Relaxed surfaces of CaTa4O11 (P6322)

Miller indices refer to the conventional cell with roughly a = 6.2 Å, c = 12.3 Å. A slab's termination, or an adsorbate's site, needn't be the most stable one. Unless it was free, the lattice is the bulk crystal's, which may come from another functional.

A (11-22) slab with OH added as an adsorbate (6 Ca, 1 H, 67 O and 24 Ta atoms, net moment 1 μB), relaxed in r2SCAN with the first 60 atoms held:
98
Lattice="10.776 0 0 0 13.7722 0 0 0 23.7234" pbc="T T F"
O 1.605 9.188 6.154
O 9.128 9.738 6.39
O 7.432 7.381 6.531
O 5.231 4.857 6.794
O 3.298 7.047 6.983
O 7.435 0.102 7.121
O 9.111 2.317 7.143
O 5.16 9.185 7.13
O 1.512 2.346 7.153
Ta 0.13 9.388 7.268
O 3.01 0.032 7.371
Ta 3.362 8.947 7.398
Ta 7.674 8.921 7.405
O 5.288 1.906 7.737
O 2.933 10.908 7.787
O 0.249 11.154 7.805
O 0.279 13.685 7.772
Ta 3.938 5.452 7.87
Ca 7.154 5.527 7.879
Ta 7.367 1.636 8.033
Ca 8.943 12.441 7.981
Ta 1.838 12.486 8.025
Ta 10.739 1.906 8.086
Ta 3.419 1.791 8.185
O 9.433 8.376 8.338
O 3.335 3.698 8.542
O 1.391 8.639 8.568
O 7.466 10.588 8.657
O 9.021 0.895 9.108
O 5.189 6.148 9.086
O 7.146 7.906 9.099
O 7.648 3.462 9.168
O 2.308 5.963 9.243
O 3.7 8.534 9.319
O 1.708 1.58 9.428
O 10.428 3.284 9.468
O 6.649 0.914 9.742
O 8.701 5.79 9.695
O 2.123 12.524 9.841
O 3.945 0.906 9.886
Ta 2.007 7.524 10.166
Ta 8.987 7.614 10.22
Ta 5.483 7.77 10.237
O 0.056 7.573 10.348
O 8.528 12.363 10.309
O 5.679 12.171 10.512
Ca 1.611 4.005 10.612
Ta 8.823 4.005 10.612
Ca 3.7 10.892 10.612
Ta 7.281 10.892 10.612
O 5.679 9.612 10.712
O 0.056 0.437 10.875
O 8.528 9.42 10.914
Ta 5.483 0.24 10.986
Ta 8.987 0.397 11.004
Ta 2.007 0.487 11.057
O 3.945 7.104 11.338
O 2.123 9.259 11.382
O 8.701 2.221 11.528
O 6.649 7.097 11.481
O 10.427 4.726 11.751
O 1.711 6.414 11.783
O 3.711 13.283 11.866
O 2.324 2.041 11.975
O 7.107 0.126 12.129
O 5.255 1.932 12.072
O 7.656 4.55 12.06
O 9.018 7.116 12.112
O 7.497 11.186 12.539
O 3.348 4.335 12.661
O 1.467 13.209 12.925
O 9.348 13.405 12.865
Ta 3.415 6.242 13.046
Ta 10.754 6.12 13.123
Ta 7.373 6.391 13.195
Ta 1.851 9.358 13.201
O 3.064 10.927 13.234
Ta 4.014 2.592 13.303
Ca 8.989 9.344 13.292
Ca 7.231 2.542 13.366
O 0.305 8.103 13.381
O 5.284 6.131 13.497
O 0.355 10.632 13.649
Ta 7.364 12.884 13.813
O 3.005 8.02 13.852
Ta 10.713 12.489 13.88
Ta 3.526 12.793 13.851
O 5.431 12.563 14.018
O 1.527 5.692 14.07
O 9.121 5.711 14.075
O 7.442 7.925 14.101
O 3.51 0.945 14.158
O 5.299 3.193 14.391
O 8.763 11.698 14.6
O 7.522 0.641 14.725
O 2.728 12.447 15.506
O 0.117 13.066 15.54
H 1.914 12.739 15.955

A (11-22) slab with OH added as an adsorbate (6 Ca, 1 H, 67 O and 24 Ta atoms, net moment 1 μB), relaxed in r2SCAN with the first 60 atoms held:
98
Lattice="10.776 0 0 0 13.7722 0 0 0 23.7234" pbc="T T F"
O 1.605 9.188 6.154
O 9.128 9.738 6.39
O 7.432 7.381 6.531
O 5.231 4.857 6.794
O 3.298 7.047 6.983
O 7.435 0.102 7.121
O 9.111 2.317 7.143
O 5.16 9.185 7.13
O 1.512 2.346 7.153
Ta 0.13 9.388 7.268
O 3.01 0.032 7.371
Ta 3.362 8.947 7.398
Ta 7.674 8.921 7.405
O 5.288 1.906 7.737
O 2.933 10.908 7.787
O 0.249 11.154 7.805
O 0.279 13.685 7.772
Ta 3.938 5.452 7.87
Ca 7.154 5.527 7.879
Ta 7.367 1.636 8.033
Ca 8.943 12.441 7.981
Ta 1.838 12.486 8.025
Ta 10.739 1.906 8.086
Ta 3.419 1.791 8.185
O 9.433 8.376 8.338
O 3.335 3.698 8.542
O 1.391 8.639 8.568
O 7.466 10.588 8.657
O 9.021 0.895 9.108
O 5.189 6.148 9.086
O 7.146 7.906 9.099
O 7.648 3.462 9.168
O 2.308 5.963 9.243
O 3.7 8.534 9.319
O 1.708 1.58 9.428
O 10.428 3.284 9.468
O 6.649 0.914 9.742
O 8.701 5.79 9.695
O 2.123 12.524 9.841
O 3.945 0.906 9.886
Ta 2.007 7.524 10.166
Ta 8.987 7.614 10.22
Ta 5.483 7.77 10.237
O 0.056 7.573 10.348
O 8.528 12.363 10.309
O 5.679 12.171 10.512
Ca 1.611 4.005 10.612
Ta 8.823 4.005 10.612
Ca 3.7 10.892 10.612
Ta 7.281 10.892 10.612
O 5.679 9.612 10.712
O 0.056 0.437 10.875
O 8.528 9.42 10.914
Ta 5.483 0.24 10.986
Ta 8.987 0.397 11.004
Ta 2.007 0.487 11.057
O 3.945 7.104 11.338
O 2.123 9.259 11.382
O 8.701 2.221 11.528
O 6.649 7.097 11.481
O 10.426 4.73 11.757
O 1.708 6.421 11.785
O 2.364 2.065 11.944
O 3.71 13.283 11.881
O 5.256 1.91 12.092
O 7.655 4.537 12.066
O 9.012 7.107 12.109
O 7.112 0.092 12.165
O 7.391 11.189 12.543
O 3.343 4.355 12.71
O 9.524 13.202 12.843
O 1.465 13.32 12.784
Ta 10.734 6.137 13.119
Ta 3.397 6.269 13.057
Ta 7.363 6.385 13.193
Ta 1.802 9.384 13.196
O 2.987 10.952 13.232
Ta 4.012 2.609 13.309
Ca 8.949 9.397 13.334
Ca 7.237 2.468 13.373
O 0.265 8.142 13.376
O 5.266 6.153 13.505
O 0.252 10.704 13.71
O 2.973 8.068 13.834
Ta 3.285 12.872 13.844
Ta 7.117 12.77 13.852
Ta 0.134 12.58 14.006
O 1.514 5.741 14.077
O 9.122 5.712 14.079
O 7.437 7.911 14.106
O 3.427 1.009 14.205
O 5.237 12.598 14.154
O 5.325 3.171 14.391
O 7.607 0.492 14.749
O 8.215 11.402 14.692
O 1.906 12.565 15.057
H 9.265 0.013 15.493
O 10.145 13.361 15.545

A (11-22) slab with OH added as an adsorbate (6 Ca, 1 H, 67 O and 24 Ta atoms, net moment 1 μB), relaxed in HSE06+D4 with the first 60 atoms held:
98
Lattice="10.776 0 0 0 13.7722 0 0 0 23.7234" pbc="T T F"
O 1.605 9.188 6.154
O 9.128 9.738 6.39
O 7.432 7.381 6.531
O 5.231 4.857 6.794
O 3.298 7.047 6.983
O 7.435 0.102 7.121
O 9.111 2.317 7.143
O 5.16 9.185 7.13
O 1.512 2.346 7.153
Ta 0.13 9.388 7.268
O 3.01 0.032 7.371
Ta 3.362 8.947 7.398
Ta 7.674 8.921 7.405
O 5.288 1.906 7.737
O 2.933 10.908 7.787
O 0.249 11.154 7.805
O 0.279 13.685 7.772
Ta 3.938 5.452 7.87
Ca 7.154 5.527 7.879
Ta 7.367 1.636 8.033
Ca 8.943 12.441 7.981
Ta 1.838 12.486 8.025
Ta 10.739 1.906 8.086
Ta 3.419 1.791 8.185
O 9.433 8.376 8.338
O 3.335 3.698 8.542
O 1.391 8.639 8.568
O 7.466 10.588 8.657
O 9.021 0.895 9.108
O 5.189 6.148 9.086
O 7.146 7.906 9.099
O 7.648 3.462 9.168
O 2.308 5.963 9.243
O 3.7 8.534 9.319
O 1.708 1.58 9.428
O 10.428 3.284 9.468
O 6.649 0.914 9.742
O 8.701 5.79 9.695
O 2.123 12.524 9.841
O 3.945 0.906 9.886
Ta 2.007 7.524 10.166
Ta 8.987 7.614 10.22
Ta 5.483 7.77 10.237
O 0.056 7.573 10.348
O 8.528 12.363 10.309
O 5.679 12.171 10.512
Ca 1.611 4.005 10.612
Ta 8.823 4.005 10.612
Ca 3.7 10.892 10.612
Ta 7.281 10.892 10.612
O 5.679 9.612 10.712
O 0.056 0.437 10.875
O 8.528 9.42 10.914
Ta 5.483 0.24 10.986
Ta 8.987 0.397 11.004
Ta 2.007 0.487 11.057
O 3.945 7.104 11.338
O 2.123 9.259 11.382
O 8.701 2.221 11.528
O 6.649 7.097 11.481
O 10.423 4.735 11.742
O 1.71 6.422 11.776
O 2.361 2.063 11.939
O 3.708 13.286 11.871
O 5.251 1.898 12.087
O 7.657 4.532 12.058
O 9.008 7.111 12.1
O 7.112 0.089 12.156
O 7.398 11.189 12.534
O 3.345 4.354 12.699
O 9.532 13.19 12.825
O 1.472 13.316 12.768
Ta 3.407 6.267 13.045
Ta 10.743 6.14 13.097
Ta 7.379 6.385 13.178
Ta 1.799 9.38 13.187
O 2.975 10.952 13.22
Ta 4.005 2.605 13.294
Ca 8.946 9.387 13.314
Ca 7.228 2.46 13.354
O 0.265 8.144 13.355
O 5.253 6.153 13.494
O 0.245 10.704 13.69
O 2.965 8.064 13.815
Ta 7.097 12.755 13.829
Ta 3.276 12.872 13.823
Ta 0.141 12.576 13.983
O 1.503 5.735 14.057
O 9.128 5.718 14.053
O 7.435 7.901 14.09
O 5.226 12.599 14.118
O 3.426 1.002 14.183
O 5.316 3.155 14.371
O 7.603 0.458 14.73
O 8.157 11.359 14.7
O 1.901 12.568 15.033
H 9.26 0.002 15.459
O 10.136 13.346 15.509

A (11-22) slab with OH added as an adsorbate (6 Ca, 1 H, 67 O and 24 Ta atoms, net moment 1 μB), relaxed in HSE06+D4 with the first 60 atoms held:
98
Lattice="10.776 0 0 0 13.7722 0 0 0 23.7234" pbc="T T F"
O 1.605 9.188 6.154
O 9.128 9.738 6.39
O 7.432 7.381 6.531
O 5.231 4.857 6.794
O 3.298 7.047 6.983
O 7.435 0.102 7.121
O 9.111 2.317 7.143
O 5.16 9.185 7.13
O 1.512 2.346 7.153
Ta 0.13 9.388 7.268
O 3.01 0.032 7.371
Ta 3.362 8.947 7.398
Ta 7.674 8.921 7.405
O 5.288 1.906 7.737
O 2.933 10.908 7.787
O 0.249 11.154 7.805
O 0.279 13.685 7.772
Ta 3.938 5.452 7.87
Ca 7.154 5.527 7.879
Ta 7.367 1.636 8.033
Ca 8.943 12.441 7.981
Ta 1.838 12.486 8.025
Ta 10.739 1.906 8.086
Ta 3.419 1.791 8.185
O 9.433 8.376 8.338
O 3.335 3.698 8.542
O 1.391 8.639 8.568
O 7.466 10.588 8.657
O 9.021 0.895 9.108
O 5.189 6.148 9.086
O 7.146 7.906 9.099
O 7.648 3.462 9.168
O 2.308 5.963 9.243
O 3.7 8.534 9.319
O 1.708 1.58 9.428
O 10.428 3.284 9.468
O 6.649 0.914 9.742
O 8.701 5.79 9.695
O 2.123 12.524 9.841
O 3.945 0.906 9.886
Ta 2.007 7.524 10.166
Ta 8.987 7.614 10.22
Ta 5.483 7.77 10.237
O 0.056 7.573 10.348
O 8.528 12.363 10.309
O 5.679 12.171 10.512
Ca 1.611 4.005 10.612
Ta 8.823 4.005 10.612
Ca 3.7 10.892 10.612
Ta 7.281 10.892 10.612
O 5.679 9.612 10.712
O 0.056 0.437 10.875
O 8.528 9.42 10.914
Ta 5.483 0.24 10.986
Ta 8.987 0.397 11.004
Ta 2.007 0.487 11.057
O 3.945 7.104 11.338
O 2.123 9.259 11.382
O 8.701 2.221 11.528
O 6.649 7.097 11.481
O 10.39 4.726 11.769
O 1.7 6.42 11.764
O 3.696 13.269 11.892
O 2.253 2.065 11.971
O 7.614 4.598 11.991
O 7.154 0.067 12.095
O 9.011 7.105 12.092
O 5.211 1.849 12.189
O 3.354 4.326 12.587
O 7.476 11.181 12.572
O 1.389 13.143 12.639
O 9.44 13.412 12.872
Ta 3.384 6.222 13.013
Ta 10.773 6.16 13.087
Ta 7.319 6.115 13.21
Ta 1.849 9.325 13.185
Ca 8.985 9.305 13.169
Ta 3.865 2.541 13.299
O 0.29 8.125 13.399
O 0.242 10.637 13.396
O 2.935 10.893 13.39
Ca 7.121 2.601 13.522
O 5.228 6.195 13.465
O 2.995 8.001 13.823
Ta 3.343 12.844 13.814
Ta 7.7 12.873 13.787
Ta 0.132 12.395 13.937
O 1.542 5.697 14.033
O 9.195 5.865 14.096
O 5.119 12.608 14.095
O 3.226 0.958 14.191
O 7.565 7.794 14.255
O 4.975 3.151 14.539
O 7.024 4.729 14.562
O 7.417 0.625 14.661
H 6.103 4.561 14.822
O 9.148 12.073 14.82
O 1.599 12.581 15.051

A (11-20) slab (8 Ca, 88 O and 32 Ta atoms), relaxed in r2SCAN:
128
Lattice="10.7611 0 0 0 12.2695 0 0 0 29.0245" pbc="T T F"
O 9.145 6.088 7.572
O 1.616 6.181 7.572
O 5.381 6.135 8.249
Ta 0 6.135 8.543
O 7.45 4.197 8.679
Ta 7.323 5.976 8.721
Ta 3.438 6.294 8.721
O 3.311 8.073 8.679
O 2.967 4.167 8.847
O 7.794 8.103 8.847
O 0.21 4.233 9.166
O 10.551 8.037 9.166
O 8.822 0.516 9.71
O 1.939 11.753 9.71
Ca 8.963 3.004 9.841
Ca 1.799 9.266 9.841
Ta 1.785 3.305 9.926
Ta 8.976 8.965 9.926
O 0.38 1.785 9.996
O 9.101 5.899 9.978
O 1.66 6.37 9.978
O 10.381 10.485 9.996
O 5.381 0 10.416
O 3.052 1.865 10.497
O 7.709 10.404 10.497
Ta 0 0 10.603
O 4.019 6.106 10.631
O 6.742 6.163 10.631
Ta 3.418 0.006 10.814
Ta 7.343 12.263 10.814
O 7.315 1.936 11.349
O 3.446 10.333 11.349
O 1.974 4.136 11.6
O 8.787 8.133 11.6
O 0 6.135 11.876
Ta 8.844 6.082 11.857
Ta 1.917 6.188 11.857
O 8.48 4.19 11.995
Ta 5.381 6.135 12.027
O 2.281 8.079 11.995
O 1.325 0.046 12.064
O 9.436 12.224 12.064
O 5.684 4.239 12.419
O 5.077 8.031 12.419
O 3.664 0.405 12.721
O 7.098 11.865 12.721
Ta 7.166 3.029 12.933
Ta 3.595 9.241 12.933
Ca 3.632 3.14 13.039
O 3.598 5.745 13.004
O 7.163 6.524 13.004
Ca 7.129 9.13 13.039
O 5.651 1.903 13.558
O 5.11 10.366 13.558
Ta 5.381 0 13.922
O 8.438 1.879 13.901
O 9.31 6.079 13.9
O 1.451 6.19 13.9
O 2.323 10.391 13.901
Ta 1.928 0.058 13.988
Ta 8.833 12.212 13.988
O 0 0 14.333
O 2.058 1.94 14.408
O 8.703 10.33 14.408
O 7.439 4.195 14.616
O 3.322 8.075 14.616
O 5.381 6.135 14.691
Ta 7.308 6.077 15.036
Ta 3.453 6.193 15.036
O 3.929 0.056 15.125
O 3.057 4.256 15.124
Ta 0 6.135 15.103
O 7.704 8.014 15.124
O 6.832 12.214 15.125
O 0.271 4.232 15.467
O 10.49 8.038 15.467
O 8.978 0.39 16.02
Ca 9.012 2.995 15.985
Ca 1.749 9.275 15.985
O 1.783 11.88 16.02
Ta 1.786 3.106 16.092
Ta 8.975 9.164 16.092
O 9.044 5.73 16.304
O 1.717 6.539 16.304
O 0.303 1.896 16.605
O 10.458 10.374 16.605
Ta 0 0 16.997
O 3.099 1.944 17.029
O 6.705 6.089 16.96
O 4.056 6.18 16.96
O 7.662 10.325 17.029
O 5.381 0 17.149
Ta 3.463 0.053 17.168
Ta 7.298 12.216 17.168
O 7.355 1.998 17.425
O 3.406 10.271 17.425
O 1.934 4.198 17.675
O 8.827 8.071 17.675
Ta 1.963 6.141 18.211
Ta 8.799 6.128 18.211
O 9.4 0.029 18.393
Ta 5.381 6.135 18.421
O 1.362 12.241 18.393
O 8.433 4.269 18.528
O 2.328 8 18.528
O 0 6.135 18.608
O 3.721 0.236 19.047
O 5.761 4.35 19.029
O 5 7.92 19.029
O 7.04 12.034 19.047
Ta 7.165 2.83 19.099
Ta 3.596 9.439 19.099
Ca 3.582 3.131 19.184
Ca 7.179 9.138 19.184
O 3.442 5.619 19.314
O 7.319 6.651 19.314
O 5.59 1.902 19.858
O 5.171 10.368 19.858
O 8.347 1.968 20.178
O 2.414 10.302 20.178
Ta 1.943 0.159 20.303
O 2.07 1.938 20.346
O 8.691 10.331 20.346
Ta 8.818 12.11 20.303
Ta 5.381 0 20.482
O 0 0 20.775
O 3.764 0.047 21.452
O 6.997 12.223 21.452

A (10-10) slab (4 Ca, 44 O and 16 Ta atoms), relaxed in r2SCAN with the first 28 atoms held:
64
Lattice="6.2129 0 0 0 12.2695 0 0 0 26.3699" pbc="T T F"
O 1.521 1.909 11.14
O 4.692 4.226 11.14
Ta 1.114 0 11.256
Ta 5.099 6.135 11.256
Ta 3.106 3.067 11.391
O 3.106 6.55 11.391
Ca 3.106 9.202 11.391
O 3.106 11.854 11.391
O 5.449 0 11.862
O 0.764 6.135 11.862
O 3.682 1.909 12.891
O 2.531 4.226 12.891
O 1.528 0 13.185
Ta 3.986 0 13.185
Ta 2.227 6.135 13.185
O 4.685 6.135 13.185
O 2.531 8.044 13.479
O 3.682 10.361 13.479
O 5.449 0 14.508
O 0.764 6.135 14.508
O 3.106 0.416 14.978
Ca 3.106 3.067 14.978
O 3.106 5.719 14.978
Ta 3.106 9.202 14.978
Ta 1.114 0 15.114
Ta 5.099 6.135 15.114
O 4.692 8.044 15.23
O 1.521 10.361 15.23
O 5.151 5.655 6.488
O 1.447 6.285 7.809
Ta 5.684 6.49 7.895
O 5.771 8.451 8.034
O 3.472 0.066 8.327
O 3.978 6.331 9.089
O 0.12 0.439 9.541
O 0.012 5.536 9.601
Ta 2.103 6.124 9.579
Ta 6.168 9.142 9.747
Ta 4.424 0.043 9.775
Ca 0.019 3.047 9.814
O 1.561 7.992 9.919
O 4.692 10.336 9.876
O 2.172 4.218 10.065
O 4.163 1.966 10.21
O 1.143 10.423 10.617
O 5.24 8.095 10.985
O 0.973 1.96 15.385
O 5.07 4.288 15.753
O 2.05 8.101 16.16
O 4.041 10.353 16.305
O 4.652 1.857 16.451
O 1.521 4.201 16.494
Ta 0.045 3.008 16.623
Ta 1.789 6.178 16.595
Ca 6.194 9.182 16.556
O 6.093 6.573 16.829
O 6.201 11.671 16.769
Ta 4.11 12.258 16.791
O 2.235 0.197 17.281
O 2.741 6.201 18.043
O 0.442 2.316 18.336
Ta 0.529 0.355 18.474
O 4.766 0.151 18.561
O 1.062 11.79 19.882

A (21-30) slab (12 Ca, 132 O and 48 Ta atoms), relaxed in r2SCAN with the first 92 atoms held:
192
Lattice="12.2695 0 0 0 16.4378 0 0 0 28.9475" pbc="T T F"
O 8.044 12.509 11.82
O 6.135 2.618 11.923
O 4.226 11.931 11.931
O 1.909 3.662 11.974
O 6.135 6.756 11.957
Ta 6.135 8.728 11.999
O 4.226 9.151 12.022
O 0.416 14.09 12.101
Ca 3.067 14.09 12.101
O 5.719 14.09 12.101
Ta 9.202 14.09 12.101
Ta 0 3.279 12.152
O 6.135 0.019 12.423
O 4.226 4.749 12.35
O 10.361 3.47 12.53
O 0 8.2 12.457
Ta 6.135 4.94 12.728
Ta 3.067 10.567 12.779
O 6.55 10.567 12.779
Ca 9.202 10.567 12.779
O 11.854 10.567 12.779
O 0 1.463 12.924
O 8.044 4.557 12.907
O 10.361 12.726 12.949
O 10.361 15.506 12.858
Ta 0 15.928 12.881
O 0 5.601 12.957
O 1.909 12.148 13.061
Ta 0 12.495 13.303
O 1.909 15.891 13.303
Ta 6.135 1.595 13.61
O 8.044 14.636 13.611
O 8.044 1.942 13.853
O 4.226 1.363 13.964
O 6.135 8.488 13.957
O 1.909 9.533 14.007
O 6.135 12.627 13.99
Ta 6.135 14.599 14.032
O 0.416 3.522 14.135
Ca 3.067 3.522 14.135
O 5.719 3.522 14.135
Ta 9.202 3.522 14.135
O 4.226 15.022 14.056
Ta 0 9.149 14.186
O 4.226 10.62 14.384
O 6.135 5.89 14.457
O 0 14.07 14.49
O 10.361 9.34 14.564
Ta 3.067 0 14.813
O 6.55 0 14.813
Ca 9.202 0 14.813
O 11.854 0 14.813
Ta 6.135 10.811 14.762
O 10.361 4.939 14.891
Ta 0 5.361 14.915
O 8.044 10.427 14.94
O 10.361 2.159 14.983
O 0 7.334 14.957
O 0 11.472 14.99
O 1.909 1.581 15.094
Ta 0 1.927 15.337
O 1.909 5.324 15.337
O 8.044 4.069 15.645
Ta 6.135 7.466 15.644
O 8.044 7.812 15.887
O 6.135 2.06 16.024
O 4.226 7.234 15.998
O 6.135 14.359 15.991
O 1.909 15.404 16.041
Ta 6.135 4.032 16.066
O 4.226 4.454 16.09
O 0.416 9.393 16.168
Ca 3.067 9.393 16.168
O 5.719 9.393 16.168
Ta 9.202 9.393 16.168
Ta 0 15.02 16.22
O 4.226 0.053 16.418
O 0 3.503 16.524
O 6.135 11.761 16.491
O 10.361 15.211 16.597
Ta 6.135 0.244 16.795
Ta 3.067 5.871 16.846
O 6.55 5.871 16.846
Ca 9.202 5.871 16.846
O 11.854 5.871 16.846
O 10.361 10.809 16.925
Ta 0 11.232 16.949
O 0 0.905 17.024
O 10.361 8.03 17.017
O 0 13.204 16.991
O 8.044 16.298 16.974
O 1.909 7.451 17.128
O 7.894 13.527 7.574
O 6.087 11.295 7.798
O 4.196 13.955 7.765
O 6.085 7.558 7.851
Ta 6.195 13.207 8.071
O 6.158 4.455 8.447
O 11.846 14.023 8.394
O 10.955 0.366 8.521
O 1.9 16.383 8.522
O 4.135 9.447 8.575
Ca 9.514 14.865 8.612
Ta 5.921 9.501 8.678
O 6.271 15.166 8.734
O 8.136 9.162 8.853
Ta 3.111 14.943 8.909
Ta 6.131 6.211 9.17
Ta 0.226 0.673 9.361
O 8.038 6.541 9.685
O 8.141 2.952 9.77
O 4.228 6.039 9.792
O 6.156 1.025 9.893
Ta 6.364 3.002 9.926
O 4.05 3.283 9.908
O 6.148 12.927 9.897
O 2.002 13.804 9.873
O 0.44 8.187 9.978
O 5.795 8.115 10.147
Ca 3.112 8.172 10.119
Ta 8.978 8.209 10.148
Ta 12.231 13.522 10.057
O 12.251 11.654 10.274
O 0.143 2.209 10.385
O 4.122 15.426 10.365
O 6.164 10.435 10.472
O 10.396 13.908 10.538
Ta 6.239 15.709 10.53
O 10.456 6.881 10.571
O 10.372 9.59 10.648
O 11.776 4.667 10.712
O 1.797 6.089 10.666
Ta 3.239 4.647 10.779
Ca 9.222 4.694 10.764
O 6.493 4.767 10.798
O 8.106 15.162 10.807
O 0.088 15.983 10.814
Ta 0.002 9.725 10.947
Ta 12.25 6.469 11.194
O 1.921 10.016 11.286
Ta 6.129 12.139 11.63
O 8.139 8.687 11.754
O 2.004 11.273 17.193
Ta 12.263 7.821 17.317
O 8.055 9.944 17.661
Ta 6.115 13.492 17.753
Ta 6.137 10.235 18.001
O 6.223 3.977 18.134
O 1.972 4.798 18.14
O 0.358 15.193 18.15
Ca 3.087 15.266 18.183
O 5.641 15.293 18.236
Ta 9.374 15.313 18.168
O 4.237 10.37 18.3
O 7.931 13.871 18.281
Ta 0.105 4.252 18.417
O 4.261 6.052 18.409
O 4.321 13.079 18.376
O 0.029 9.525 18.475
O 6.278 1.314 18.563
O 10.257 4.534 18.583
O 6.117 8.306 18.673
Ta 2.844 11.751 18.799
Ca 9.247 11.788 18.828
O 11.93 11.846 18.8
Ta 6.096 6.438 18.891
O 10.185 0.239 19.039
Ta 0.229 0.521 19.022
O 6.575 11.773 18.97
O 0.022 2.497 19.055
O 8.137 6.156 19.075
O 0.014 7.034 19.05
O 2.006 0.57 19.177
O 10.363 13.922 19.156
O 1.903 13.419 19.263
Ta 6.361 2.849 19.587
Ta 12.266 13.749 19.778
Ta 9.246 5.017 20.039
O 2.001 10.798 20.094
O 0.136 4.795 20.214
Ca 3.379 5.095 20.335
Ta 12.056 10.459 20.27
O 4.821 3.157 20.427
O 8.035 3.577 20.426
O 10.27 10.514 20.373
O 0.023 15.506 20.501
O 5.711 5.937 20.553
Ta 0.06 6.753 20.877
O 12.222 8.665 21.15
O 12.22 12.403 21.096
O 10.331 6.005 21.183
O 1.759 6.434 21.374

A (11-22) slab (8 Ca, 88 O and 32 Ta atoms), relaxed in r2SCAN with the first 52 atoms held:
128
Lattice="10.7611 0 0 0 13.7529 0 0 0 26.4811" pbc="T T F"
O 4.057 0.918 11.151
O 6.704 0.918 11.151
Ta 5.381 7.742 11.253
Ta 1.929 7.636 11.463
Ta 8.832 7.636 11.463
O 8.422 12.366 11.477
O 0 7.449 11.832
O 5.675 9.583 11.845
O 0 0.55 11.878
Ca 1.794 4 11.855
Ta 8.968 4 11.855
Ca 3.587 10.876 11.855
Ta 7.174 10.876 11.855
O 5.675 12.169 11.865
Ta 1.929 0.363 12.247
Ta 8.832 0.363 12.247
O 8.422 9.386 12.233
Ta 5.381 0.257 12.456
O 4.057 7.081 12.559
O 6.704 7.081 12.559
O 8.716 2.25 12.746
O 2.045 9.156 12.688
O 10.467 4.773 12.891
O 1.794 6.365 13.053
O 3.587 13.242 13.053
O 2.339 2.019 13.201
O 7.72 4.576 13.28
O 7.174 0.23 13.428
O 8.968 7.107 13.428
O 5.086 1.823 13.59
O 3.336 4.346 13.735
O 7.425 11.193 13.793
O 1.323 13.267 13.922
O 9.438 13.267 13.922
Ta 0 6.339 14.025
Ta 3.452 6.233 14.234
Ta 7.309 6.233 14.234
O 3.041 10.963 14.248
Ta 3.587 2.596 14.626
Ca 7.174 2.596 14.626
O 5.381 6.046 14.604
O 0.294 8.179 14.616
Ta 1.794 9.473 14.626
Ca 8.968 9.473 14.626
O 0.294 10.766 14.636
O 5.381 12.899 14.649
O 3.041 7.983 15.005
Ta 3.452 12.712 15.018
Ta 7.309 12.712 15.018
Ta 0 12.606 15.228
O 1.323 5.678 15.33
O 9.438 5.678 15.33
O 1.569 9.134 7.408
O 9.086 9.646 7.605
O 7.449 7.311 7.789
O 5.122 4.836 7.967
O 3.222 7.053 8.186
O 7.376 0.148 8.381
O 1.53 2.307 8.422
O 9.17 2.318 8.412
O 5.173 9.114 8.36
Ta 0.08 9.359 8.509
O 3.054 0.015 8.623
Ta 3.338 8.934 8.592
Ta 7.598 8.896 8.608
O 2.909 10.872 8.943
O 0.222 11.131 8.98
O 0.299 13.639 8.955
O 5.316 1.955 9.063
Ta 3.84 5.426 9.061
Ca 7.132 5.399 9.074
Ta 1.824 12.476 9.191
Ca 8.886 12.471 9.206
Ta 7.327 1.62 9.411
Ta 10.728 1.883 9.361
Ta 3.441 1.775 9.471
O 9.392 8.399 9.665
O 3.298 3.705 9.801
O 1.288 8.627 9.859
O 7.437 10.531 9.895
O 5.177 6.111 10.209
O 8.999 0.862 10.321
O 7.109 7.88 10.278
O 7.724 3.481 10.395
O 2.374 6.05 10.539
O 3.645 8.571 10.515
O 1.811 1.586 10.688
O 10.486 3.302 10.725
O 8.679 5.802 10.965
O 2.058 12.472 11.032
O 7.438 7.876 15.449
O 3.299 0.794 15.516
O 5.105 3.294 15.756
O 7.192 5.009 15.793
O 7.755 0.546 15.942
O 9.026 11.778 15.966
O 2.343 3.115 16.086
O 3.619 5.734 16.16
O 1.728 12.468 16.203
O 10.557 0.485 16.272
O 2.056 9.818 16.586
O 6.668 11.722 16.622
O 8.678 2.891 16.68
O 4.011 11.95 16.816
Ta 8.822 4.82 17.01
Ta 5.347 4.713 17.12
Ta 1.946 4.976 17.07
Ca 3.505 7.878 17.275
Ta 7.205 7.873 17.29
Ca 1.751 1.197 17.408
Ta 9.221 1.17 17.42
O 10.696 4.641 17.419
O 5.68 6.71 17.526
O 5.603 9.218 17.501
O 8.29 9.476 17.538
O 8.435 6.581 17.858
Ta 8.718 11.415 17.889
Ta 2.217 11.452 17.873
Ta 5.461 10.989 17.972
O 3.789 4.278 18.069
O 6.91 4.289 18.06
O 1.996 6.448 18.1
O 10.554 11.235 18.122
O 8.602 13.296 18.295
O 10.502 1.76 18.514
O 2.068 13.037 18.692
O 3.706 10.703 18.876
O 6.949 11.215 19.073
